Relaxed structures from a DFT study of interstitial F in a stack of orthorhombic Hf0.5Zr0.5O2 between W(001) electrodes with 6.0 more O per nm²

They can include metastable forms and reference structures, such as a clean host or a free molecule. Learned potentials proposed many of the starting structures, and made any amorphous part.

A periodic cell (FHf30O136W78Zr30), relaxed in r2SCAN:
275
Lattice="11.3919 0 0 0.3881 11.6729 0 0.3466 0.543 26.3883" pbc="T T T"
W 9.761 0.258 0.018
W 6.625 6.838 0.014
W 3.999 8.668 0.041
W 8.393 9.399 0.035
W 2.878 1.42 0.095
W 0.345 3.112 0.055
W 2.215 5.861 0.086
W 5.096 1.944 1.542
W 6.948 4.542 1.527
W 8.827 7.156 1.548
W 1.815 8.138 1.542
W 6.204 9.084 1.536
W 10.62 9.799 1.536
W 0.648 0.867 1.553
W 9.484 2.628 1.571
W 2.535 3.669 1.574
W 11.328 5.338 1.59
W 4.391 6.411 1.57
W 3.673 10.883 1.583
W 8.017 11.699 1.566
W 9.857 0.446 3.132
W 7.293 2.284 3.141
W 4.743 4.104 3.147
W 9.136 4.945 3.14
W 6.594 6.787 3.137
W 8.432 9.45 3.141
W 1.447 10.355 3.146
W 5.852 11.287 3.145
W 2.894 1.41 3.155
W 0.303 3.15 3.18
W 2.164 5.871 3.175
W 11.001 7.636 3.154
W 4.018 8.595 3.165
W 0.678 0.936 4.674
W 5.103 1.843 4.69
W 9.488 2.716 4.708
W 2.516 3.63 4.684
W 6.93 4.522 4.691
W 11.332 5.408 4.711
W 4.369 6.322 4.652
W 8.791 7.218 4.68
W 1.818 8.121 4.659
W 6.228 9.016 4.652
W 10.641 9.906 4.652
W 3.669 10.826 4.691
W 8.06 11.701 4.71
W 9.883 0.49 6.234
W 2.878 1.382 6.223
W 7.296 2.267 6.272
W 0.24 3.227 6.337
W 4.73 4.016 6.336
W 9.107 4.992 6.256
W 2.16 5.852 6.295
W 6.551 6.769 6.256
W 11.01 7.683 6.266
W 4.03 8.583 6.315
W 8.474 9.492 6.297
W 1.507 10.353 6.268
W 5.881 11.209 6.286
W 4.364 6.354 7.629
W 0.727 0.936 7.74
W 6.26 9.023 7.738
W 10.72 10.019 7.707
W 5.138 1.49 7.849
W 2.494 3.547 7.754
W 8.692 7.184 7.79
W 1.746 8.018 7.761
W 9.226 2.63 7.864
W 7.063 4.623 7.906
W 11.264 5.652 7.922
W 3.593 11.025 7.924
W 8.281 11.682 8.099
O 6.378 0.99 9.286
O 1.48 2.136 9.275
O 8.229 3.744 9.349
O 9.864 6.372 9.278
O 9.057 1.177 9.437
O 10.633 9.082 9.433
O 11.829 11.571 9.364
O 3.848 0.883 9.481
O 2.947 4.241 9.516
O 4.229 6.793 9.512
O 7.797 7.835 9.54
O 5.505 9.394 9.51
O 6.338 5.364 9.747
O 1.789 8.069 9.754
O 3.038 10.352 9.756
O 0.699 5.622 9.863
O 8.291 10.607 9.956
F 5.238 3.183 10.304
O 10.637 3.328 10.288
Zr 1.863 0.424 10.483
Zr 8.139 5.905 10.482
Zr 3.684 8.548 10.502
Zr 10.295 10.842 10.539
Zr 11.345 7.428 10.558
Zr 1.135 3.801 10.66
Zr 4.439 5.094 10.684
Zr 7.083 9.223 10.902
Zr 5.212 1.222 11.027
Zr 8.976 2.517 11.003
O 7.154 1.869 11.905
O 8.279 4.354 11.945
O 9.832 6.527 11.879
O 3.757 6.741 11.931
O 10.683 9.107 11.901
O 0.804 11.238 11.881
O 6.267 11.18 11.878
O 1.339 2.027 11.952
O 2.931 4.229 12.012
O 5.285 8.823 11.955
O 3.405 0.465 12.139
O 7.361 7.299 12.119
O 9.347 0.406 12.195
O 1.099 7.396 12.424
O 2.904 9.483 12.357
O 5.654 5.097 12.47
O 0.521 4.719 12.566
O 8.214 9.758 12.577
O 4.91 2.424 12.747
O 10.02 2.723 12.828
Hf 1.009 9.411 13.128
Hf 11.2 1.103 13.232
Hf 6.659 3.496 13.237
Hf 10.005 4.753 13.225
Hf 2.181 5.849 13.207
Hf 5.465 7.055 13.192
Hf 9.215 8.088 13.194
Hf 4.592 10.445 13.155
Hf 7.898 11.746 13.171
Hf 2.968 2.464 13.277
O 7.335 1.767 14.441
O 5.246 8.779 14.443
O 0.748 11.074 14.428
O 6.136 11.29 14.401
O 1.267 1.911 14.504
O 2.823 4.096 14.544
O 8.183 4.299 14.475
O 9.746 6.43 14.458
O 3.735 6.596 14.468
O 10.641 8.917 14.45
O 7.957 8.154 14.907
O 1.696 8.496 14.942
O 3.474 10.53 14.902
O 10.05 1.141 15.024
O 3.692 1.48 15.011
O 1.103 5.863 15.029
O 6.162 6.177 14.968
O 8.586 10.87 14.969
O 5.592 3.536 15.071
O 10.627 3.912 15.109
Zr 5.608 1.485 15.722
Zr 8.956 2.716 15.719
Zr 3.561 8.473 15.741
Zr 6.892 9.715 15.698
Zr 2.046 0.36 15.8
Zr 1.118 3.842 15.826
Zr 4.454 5.058 15.792
Zr 8.035 6.138 15.757
Zr 11.395 7.388 15.759
Zr 10.461 10.812 15.762
O 7.424 1.955 16.999
O 8.3 4.467 17.025
O 9.842 6.648 17.011
O 5.383 8.979 17.006
O 10.764 9.136 17.01
O 0.879 11.325 17.004
O 6.258 11.471 16.982
O 1.419 2.154 17.077
O 2.952 4.328 17.114
O 3.832 6.828 17.055
O 4.98 2.453 17.527
O 10.114 2.762 17.535
O 5.65 5.112 17.532
O 7.407 7.146 17.529
O 1.173 7.43 17.532
O 2.931 9.515 17.463
O 8.092 9.768 17.459
O 3.202 0.427 17.558
O 0.511 4.829 17.581
O 9.863 11.796 17.559
Hf 7.95 11.771 18.243
Hf 11.192 1.208 18.294
Hf 3.102 2.453 18.34
Hf 6.704 3.521 18.253
Hf 9.988 4.776 18.276
Hf 5.518 7.108 18.315
Hf 9.117 8.199 18.271
Hf 1.049 9.46 18.256
Hf 4.673 10.513 18.275
Hf 2.211 5.872 18.364
O 7.338 1.773 19.544
O 9.726 6.453 19.549
O 10.645 8.952 19.529
O 0.774 11.11 19.52
O 6.189 11.244 19.53
O 1.305 1.909 19.637
O 8.217 4.27 19.559
O 3.744 6.554 19.632
O 5.227 8.767 19.569
O 2.778 4.068 19.68
O 10.045 1.218 20.037
O 3.78 1.462 20.049
O 5.532 3.533 19.97
O 10.682 3.861 20.018
O 7.976 8.217 20.027
O 1.72 8.495 19.969
O 3.496 10.514 20.016
O 8.607 10.844 20.005
O 1.071 5.862 20.119
O 6.178 6.171 20.057
Zr 5.674 1.461 20.787
Zr 8.972 2.75 20.833
Zr 8.033 6.185 20.833
Zr 11.38 7.433 20.801
Zr 10.464 10.855 20.767
Zr 2.493 12.043 20.844
Zr 4.486 4.984 20.898
Zr 3.543 8.515 20.861
Zr 6.94 9.748 20.899
Zr 1.088 3.815 20.965
O 0.903 11.289 22.047
O 8.307 4.519 22.148
O 9.886 6.692 22.129
O 10.749 9.224 22.101
O 6.337 11.54 22.108
O 7.493 2.019 22.201
O 3.83 6.872 22.248
O 5.374 9.066 22.159
O 1.502 2.137 22.279
O 2.974 4.348 22.328
O 5.051 2.606 22.384
O 10.358 2.943 22.416
O 1.274 7.636 22.448
O 5.778 5.186 22.503
O 7.434 7.323 22.536
O 2.918 9.604 22.537
O 9.891 12.009 22.491
O 3.326 0.466 22.578
O 0.541 5.026 22.635
O 8.218 9.886 22.577
Hf 11.174 1.228 23.221
Hf 10 4.861 23.325
Hf 2.181 6.072 23.327
Hf 5.602 7.133 23.332
Hf 1.01 9.598 23.301
Hf 3.333 2.415 23.405
Hf 6.677 3.561 23.401
Hf 9.182 8.243 23.421
Hf 7.996 11.849 23.423
Hf 4.646 10.53 23.473
O 9.359 6.391 24.612
O 10.867 8.771 24.597
O 6.357 11.004 24.598
O 0.916 11.316 24.599
O 5.022 3.721 24.658
O 5.026 8.588 24.681
O 6.973 1.71 24.813
O 8.273 3.947 24.764
O 4.141 1.185 24.931
O 10.295 1.841 24.855
O 3.571 5.847 24.874
O 2.017 2.839 24.994
O 6.279 6.162 24.987
O 1.372 7.101 25.009
O 7.952 8.623 25.05
O 3.203 10.235 25.046
O 9.245 11.187 24.991
O 10.973 4.49 25.075
W 5.08 4.787 26.256
W 9.541 5.443 26.345
W 6.155 12.002 26.285
W 7.687 2.889 26.369
W 11.447 8.057 26.369
W 1.823 10.924 26.374

A periodic cell (FHf30O136W78Zr30), relaxed in r2SCAN:
275
Lattice="11.3919 0 0 0.3881 11.6729 0 0.3466 0.543 26.3883" pbc="T T T"
W 9.283 4.952 0.003
W 6.699 6.883 0.041
W 4.077 8.736 0.049
W 8.489 9.457 0.032
W 9.934 0.412 0.131
W 2.979 1.524 0.11
W 0.441 3.207 0.078
W 2.284 5.921 0.084
W 7.037 4.585 1.543
W 7.728 0.083 1.591
W 0.741 0.94 1.575
W 5.189 1.989 1.577
W 9.567 2.7 1.595
W 2.627 3.745 1.6
W 11.41 5.421 1.607
W 4.462 6.47 1.588
W 8.903 7.214 1.574
W 1.901 8.202 1.56
W 6.287 9.145 1.557
W 10.691 9.873 1.563
W 3.75 10.957 1.594
W 9.943 0.518 3.201
W 2.99 1.472 3.194
W 7.389 2.341 3.175
W 0.403 3.216 3.201
W 4.829 4.164 3.161
W 9.218 5.01 3.167
W 2.241 5.934 3.188
W 6.667 6.847 3.153
W 11.07 7.707 3.171
W 4.099 8.663 3.173
W 8.504 9.52 3.167
W 1.524 10.421 3.166
W 5.937 11.357 3.17
W 0.777 0.997 4.708
W 5.208 1.906 4.741
W 9.591 2.784 4.724
W 2.616 3.69 4.71
W 7.014 4.578 4.704
W 11.411 5.478 4.725
W 4.445 6.388 4.662
W 8.849 7.282 4.693
W 1.885 8.173 4.673
W 6.293 9.095 4.697
W 10.705 9.975 4.684
W 3.754 10.89 4.706
W 7.742 0.097 4.764
W 9.934 0.627 6.321
W 3.045 1.392 6.292
W 7.384 2.349 6.332
W 0.413 3.287 6.346
W 4.8 4.15 6.325
W 9.192 5.025 6.279
W 2.214 5.912 6.303
W 6.61 6.817 6.263
W 11.057 7.747 6.277
W 4.068 8.621 6.314
W 8.556 9.56 6.315
W 1.557 10.402 6.269
W 5.941 11.282 6.347
W 4.398 6.424 7.661
W 10.788 10.101 7.737
W 0.83 0.919 7.765
W 2.607 3.53 7.781
W 8.698 7.247 7.798
W 1.779 7.992 7.785
W 6.315 9.107 7.784
W 5.398 1.895 7.909
W 9.692 2.934 7.943
W 7.105 4.619 7.892
W 11.216 5.712 7.931
W 3.535 10.764 7.898
W 8.206 11.594 8.121
O 6.375 0.915 9.3
O 1.731 2.072 9.326
O 8.384 3.875 9.344
O 9.818 6.471 9.29
O 11.804 11.612 9.357
O 8.936 1.062 9.523
O 2.749 4.42 9.501
O 7.71 7.857 9.504
O 10.745 9.131 9.452
O 5.438 9.376 9.519
F 3.86 0.516 9.614
O 4.337 6.706 9.563
O 6.353 5.214 9.741
O 2.908 10.218 9.746
O 10.672 3.005 9.837
O 1.803 7.868 9.785
O 4.901 2.921 9.872
O 0.499 5.531 9.882
O 8.285 10.505 9.97
Zr 1.818 0.312 10.516
Zr 8.109 5.923 10.478
Zr 3.657 8.439 10.516
Zr 10.243 10.861 10.543
Zr 1.078 3.73 10.601
Zr 4.458 4.861 10.596
Zr 11.32 7.427 10.587
Zr 8.914 2.508 10.903
Zr 7.021 9.201 10.937
Zr 5.252 1.296 11.039
O 7.143 1.882 11.886
O 1.268 1.967 11.928
O 8.26 4.349 11.936
O 9.796 6.498 11.891
O 3.689 6.669 11.929
O 10.616 9.069 11.92
O 0.746 11.19 11.875
O 6.241 11.15 11.877
O 2.883 4.125 11.966
O 5.223 8.777 11.963
O 7.314 7.276 12.099
O 3.387 0.477 12.152
O 9.305 0.334 12.268
O 5.622 5.046 12.42
O 1.057 7.367 12.444
O 2.855 9.475 12.361
O 0.478 4.686 12.49
O 10.085 2.726 12.596
O 8.141 9.708 12.625
O 4.893 2.47 12.709
Hf 0.964 9.369 13.144
Hf 4.558 10.421 13.146
Hf 11.148 1.073 13.204
Hf 2.919 2.409 13.236
Hf 9.976 4.726 13.212
Hf 2.156 5.781 13.159
Hf 5.387 6.995 13.158
Hf 9.172 8.054 13.207
Hf 7.86 11.7 13.193
Hf 6.648 3.497 13.253
O 7.282 1.735 14.435
O 5.207 8.736 14.434
O 0.709 11.047 14.424
O 6.087 11.255 14.409
O 1.232 1.874 14.484
O 2.784 4.061 14.514
O 8.178 4.242 14.476
O 9.7 6.389 14.466
O 3.686 6.556 14.46
O 10.598 8.88 14.464
O 6.129 6.116 14.923
O 7.923 8.116 14.932
O 3.439 10.501 14.902
O 9.989 1.129 14.976
O 3.662 1.452 14.988
O 10.603 3.827 15.045
O 1.045 5.82 14.988
O 1.65 8.469 14.959
O 8.538 10.838 14.991
O 5.56 3.507 15.074
Zr 5.561 1.454 15.723
Zr 8.914 2.675 15.744
Zr 3.524 8.441 15.731
Zr 6.843 9.677 15.699
Zr 2.005 0.333 15.785
Zr 1.082 3.806 15.8
Zr 4.407 5.022 15.782
Zr 7.986 6.11 15.759
Zr 11.358 7.343 15.759
Zr 10.427 10.783 15.756
O 7.372 1.929 17.005
O 8.262 4.439 17.028
O 9.798 6.619 17.019
O 3.789 6.793 17.047
O 5.334 8.947 17.002
O 10.716 9.111 17.014
O 0.835 11.3 16.994
O 6.21 11.44 16.982
O 1.375 2.126 17.067
O 2.906 4.294 17.103
O 4.931 2.425 17.532
O 10.078 2.737 17.529
O 5.608 5.082 17.523
O 7.356 7.114 17.523
O 1.129 7.395 17.531
O 2.885 9.483 17.462
O 8.037 9.735 17.473
O 9.814 11.782 17.534
O 3.156 0.401 17.553
O 0.458 4.802 17.552
Hf 7.902 11.741 18.239
Hf 11.152 1.176 18.29
Hf 3.051 2.424 18.34
Hf 6.657 3.493 18.26
Hf 9.944 4.753 18.285
Hf 5.469 7.075 18.312
Hf 9.069 8.168 18.273
Hf 1.005 9.423 18.252
Hf 4.621 10.484 18.269
Hf 2.162 5.834 18.359
O 7.284 1.741 19.545
O 10.595 8.914 19.536
O 0.722 11.076 19.509
O 6.135 11.222 19.524
O 1.258 1.874 19.636
O 8.173 4.231 19.563
O 9.67 6.419 19.563
O 3.694 6.523 19.627
O 5.174 8.738 19.559
O 2.727 4.04 19.679
O 9.994 1.182 20.025
O 5.484 3.506 19.981
O 10.64 3.823 20.016
O 7.921 8.178 20.027
O 1.669 8.464 19.973
O 3.449 10.484 20.022
O 8.559 10.811 19.994
O 3.727 1.439 20.059
O 1.012 5.829 20.105
O 6.13 6.139 20.054
Zr 5.621 1.441 20.792
Zr 8.933 2.713 20.836
Zr 11.327 7.395 20.811
Zr 10.416 10.816 20.762
Zr 2.442 12.009 20.845
Zr 4.439 4.963 20.905
Zr 7.978 6.158 20.856
Zr 3.491 8.477 20.861
Zr 6.88 9.712 20.87
Zr 1.034 3.795 20.976
O 0.85 11.251 22.036
O 8.275 4.486 22.143
O 9.838 6.662 22.15
O 5.331 9.004 22.141
O 10.7 9.193 22.112
O 6.254 11.492 22.097
O 7.439 1.974 22.192
O 3.781 6.833 22.241
O 1.436 2.102 22.292
O 2.932 4.319 22.334
O 5.005 2.581 22.415
O 10.312 2.909 22.428
O 1.226 7.594 22.448
O 5.746 5.164 22.506
O 8.149 9.844 22.542
O 9.837 11.979 22.477
O 0.5 5 22.64
O 7.391 7.283 22.571
O 2.878 9.556 22.554
O 3.652 12.107 22.588
Hf 11.116 1.173 23.225
Hf 2.148 6.055 23.345
Hf 0.967 9.567 23.316
Hf 3.261 2.382 23.387
Hf 6.666 3.54 23.385
Hf 9.955 4.826 23.358
Hf 5.545 7.101 23.366
Hf 9.14 8.232 23.432
Hf 4.625 10.489 23.434
Hf 7.928 11.795 23.4
O 9.343 6.375 24.644
O 10.837 8.768 24.611
O 6.272 11.023 24.601
O 0.943 11.305 24.579
O 5.14 3.772 24.73
O 8.283 3.882 24.704
O 5.013 8.605 24.675
O 3.626 5.916 24.847
O 4.13 1.275 24.934
O 6.975 1.662 24.862
O 10.256 1.808 24.875
O 9.119 11.05 24.879
O 2.072 2.951 25.013
O 6.311 6.204 25.029
O 1.434 7.189 25.015
O 11.012 4.526 25.096
O 7.961 8.62 25.08
O 3.259 10.293 25.065
W 5.169 4.85 26.29
W 6.243 12.037 26.292
W 7.743 2.897 26.369
W 11.53 8.158 26.383
W 1.88 10.913 26.382

A periodic cell (FHf30O136W78Zr30), relaxed in r2SCAN:
275
Lattice="11.3919 0 0 0.3881 11.6729 0 0.3466 0.543 26.3883" pbc="T T T"
W 9.277 4.971 0.004
W 6.697 6.907 0.043
W 11.175 7.629 0
W 8.487 9.477 0.034
W 9.924 0.429 0.131
W 2.973 1.538 0.112
W 0.433 3.217 0.08
W 2.284 5.946 0.084
W 4.078 8.753 0.053
W 7.03 4.602 1.546
W 7.721 0.101 1.592
W 0.73 0.953 1.575
W 5.18 2.01 1.579
W 9.558 2.717 1.596
W 2.619 3.768 1.591
W 11.404 5.438 1.606
W 4.456 6.493 1.589
W 8.898 7.231 1.575
W 1.896 8.226 1.562
W 6.282 9.164 1.56
W 10.684 9.89 1.564
W 3.747 10.979 1.598
W 9.934 0.534 3.202
W 2.982 1.498 3.188
W 7.384 2.359 3.178
W 0.39 3.235 3.199
W 4.823 4.189 3.16
W 9.208 5.028 3.169
W 2.235 5.963 3.189
W 6.66 6.864 3.156
W 11.065 7.729 3.173
W 4.092 8.686 3.179
W 8.498 9.537 3.171
W 1.521 10.442 3.169
W 5.931 11.377 3.168
W 0.765 1.015 4.704
W 5.204 1.935 4.739
W 9.578 2.801 4.731
W 2.605 3.73 4.685
W 7.003 4.593 4.71
W 11.397 5.5 4.719
W 4.438 6.416 4.664
W 8.838 7.3 4.694
W 1.878 8.205 4.681
W 6.287 9.111 4.698
W 10.708 9.998 4.692
W 3.752 10.918 4.71
W 7.744 0.115 4.765
W 9.927 0.638 6.329
W 3.022 1.468 6.269
W 7.363 2.354 6.35
W 0.401 3.313 6.337
W 4.782 4.169 6.331
W 9.181 5.039 6.282
W 2.203 5.942 6.304
W 6.596 6.823 6.269
W 11.04 7.763 6.271
W 4.065 8.651 6.326
W 8.538 9.565 6.327
W 1.569 10.439 6.273
W 5.953 11.285 6.329
W 4.383 6.456 7.657
W 10.806 10.111 7.731
W 0.805 0.94 7.763
W 2.587 3.62 7.763
W 8.686 7.254 7.798
W 1.74 8.01 7.809
W 6.264 9.091 7.799
W 5.329 1.851 7.949
W 9.687 2.945 7.948
W 7.105 4.629 7.9
W 11.222 5.751 7.922
W 3.799 11.194 7.881
W 8.213 11.586 8.126
O 6.385 0.872 9.308
O 1.699 2.113 9.329
O 8.379 3.87 9.341
O 9.819 6.483 9.289
O 10.804 9.139 9.445
O 11.859 11.631 9.369
O 8.955 1.042 9.539
O 2.765 4.424 9.519
O 7.696 7.843 9.505
O 3.791 0.399 9.628
O 4.365 6.663 9.585
O 5.404 9.339 9.561
F 2.793 10.125 9.75
O 4.963 2.905 9.808
O 10.658 3.031 9.837
O 6.374 5.211 9.762
O 1.827 7.869 9.797
O 0.51 5.546 9.886
O 8.305 10.483 9.985
Zr 1.853 0.403 10.537
Zr 8.125 5.914 10.487
Zr 10.266 10.861 10.538
Zr 1.067 3.751 10.599
Zr 4.486 4.814 10.595
Zr 11.325 7.425 10.59
Zr 3.688 8.338 10.564
Zr 8.905 2.489 10.908
Zr 7.028 9.186 10.941
Zr 5.188 1.21 10.983
O 7.144 1.847 11.883
O 1.28 1.968 11.914
O 8.258 4.334 11.937
O 9.806 6.486 11.892
O 3.704 6.663 11.94
O 10.618 9.062 11.919
O 6.229 11.128 11.885
O 0.773 11.181 11.88
O 2.882 4.13 11.973
O 5.242 8.747 11.994
O 7.33 7.256 12.106
O 3.352 0.447 12.212
O 9.316 0.307 12.279
O 2.867 9.447 12.335
O 5.626 5.032 12.431
O 1.066 7.359 12.443
O 0.476 4.677 12.501
O 4.874 2.461 12.635
O 10.091 2.709 12.59
O 8.133 9.692 12.638
Hf 0.972 9.364 13.138
Hf 11.149 1.053 13.208
Hf 2.931 2.407 13.242
Hf 6.641 3.455 13.232
Hf 9.97 4.708 13.215
Hf 2.155 5.77 13.169
Hf 5.41 6.971 13.181
Hf 9.177 8.043 13.21
Hf 4.559 10.396 13.163
Hf 7.854 11.691 13.182
O 7.274 1.716 14.436
O 0.709 11.033 14.428
O 6.087 11.238 14.415
O 1.232 1.862 14.478
O 2.779 4.048 14.523
O 8.169 4.221 14.471
O 9.7 6.375 14.466
O 3.694 6.533 14.465
O 5.205 8.717 14.455
O 10.604 8.868 14.463
O 6.133 6.101 14.944
O 7.924 8.101 14.934
O 3.433 10.483 14.907
O 9.989 1.117 14.975
O 3.666 1.444 14.989
O 5.543 3.484 15.046
O 10.599 3.815 15.045
O 1.045 5.808 14.993
O 1.657 8.454 14.952
O 8.539 10.828 14.994
Zr 5.561 1.438 15.731
Zr 8.911 2.662 15.744
Zr 3.523 8.425 15.744
Zr 6.848 9.665 15.703
Zr 2.006 0.324 15.784
Zr 1.077 3.795 15.804
Zr 4.411 5 15.788
Zr 7.993 6.095 15.763
Zr 11.361 7.335 15.76
Zr 10.424 10.773 15.756
O 7.371 1.92 17.006
O 8.264 4.426 17.029
O 9.802 6.608 17.02
O 5.337 8.936 17.012
O 10.717 9.1 17.013
O 0.838 11.29 16.995
O 6.212 11.428 16.988
O 1.376 2.114 17.065
O 2.905 4.283 17.108
O 3.79 6.779 17.053
O 4.931 2.42 17.53
O 10.081 2.728 17.526
O 5.611 5.069 17.525
O 7.36 7.102 17.526
O 1.134 7.387 17.528
O 2.887 9.472 17.47
O 8.041 9.725 17.476
O 9.814 11.774 17.535
O 3.16 0.392 17.551
O 0.459 4.793 17.554
Hf 7.904 11.731 18.244
Hf 11.153 1.167 18.29
Hf 3.051 2.415 18.341
Hf 6.659 3.484 18.266
Hf 9.945 4.743 18.287
Hf 5.472 7.067 18.315
Hf 9.07 8.157 18.274
Hf 1.004 9.416 18.255
Hf 4.623 10.474 18.274
Hf 2.165 5.825 18.362
O 7.282 1.733 19.548
O 10.595 8.908 19.536
O 0.721 11.069 19.511
O 6.136 11.213 19.529
O 1.26 1.865 19.634
O 8.175 4.222 19.565
O 9.669 6.411 19.564
O 3.694 6.514 19.632
O 5.172 8.729 19.564
O 2.726 4.033 19.683
O 9.994 1.177 20.023
O 5.483 3.5 19.983
O 10.642 3.814 20.016
O 7.921 8.174 20.027
O 1.668 8.457 19.974
O 3.449 10.479 20.026
O 8.56 10.805 19.998
O 3.728 1.432 20.06
O 1.01 5.824 20.105
O 6.131 6.13 20.055
Zr 5.62 1.437 20.797
Zr 8.934 2.706 20.84
Zr 11.325 7.389 20.813
Zr 10.416 10.811 20.765
Zr 2.442 12.004 20.847
Zr 4.44 4.957 20.912
Zr 7.976 6.155 20.86
Zr 3.49 8.472 20.864
Zr 6.881 9.706 20.876
Zr 1.032 3.794 20.979
O 0.85 11.246 22.037
O 8.272 4.484 22.144
O 5.329 9.001 22.144
O 10.698 9.19 22.113
O 6.251 11.489 22.1
O 7.435 1.972 22.193
O 9.835 6.66 22.151
O 3.777 6.831 22.244
O 1.434 2.1 22.291
O 2.93 4.319 22.34
O 5.002 2.585 22.417
O 10.311 2.91 22.428
O 1.224 7.592 22.447
O 5.746 5.168 22.509
O 8.15 9.849 22.548
O 9.837 11.983 22.475
O 0.498 5 22.641
O 7.386 7.288 22.569
O 2.877 9.553 22.56
O 3.65 12.108 22.593
Hf 11.117 1.173 23.223
Hf 0.965 9.564 23.319
Hf 3.257 2.383 23.388
Hf 6.667 3.542 23.388
Hf 9.951 4.828 23.362
Hf 2.145 6.056 23.351
Hf 5.54 7.105 23.37
Hf 9.138 8.233 23.434
Hf 4.626 10.489 23.436
Hf 7.927 11.8 23.403
O 9.332 6.383 24.641
O 10.829 8.776 24.615
O 6.271 11.034 24.602
O 0.942 11.303 24.579
O 5.153 3.79 24.737
O 8.286 3.89 24.704
O 5.011 8.617 24.677
O 3.629 5.933 24.847
O 4.14 1.293 24.939
O 6.974 1.675 24.861
O 10.288 1.83 24.877
O 9.127 11.079 24.886
O 2.068 2.959 25.011
O 6.314 6.222 25.034
O 1.434 7.209 25.013
O 11.01 4.549 25.098
O 7.961 8.64 25.081
O 3.263 10.311 25.069
W 5.168 4.873 26.292
W 6.232 12.057 26.289
W 7.735 2.912 26.372
W 1.879 10.935 26.382
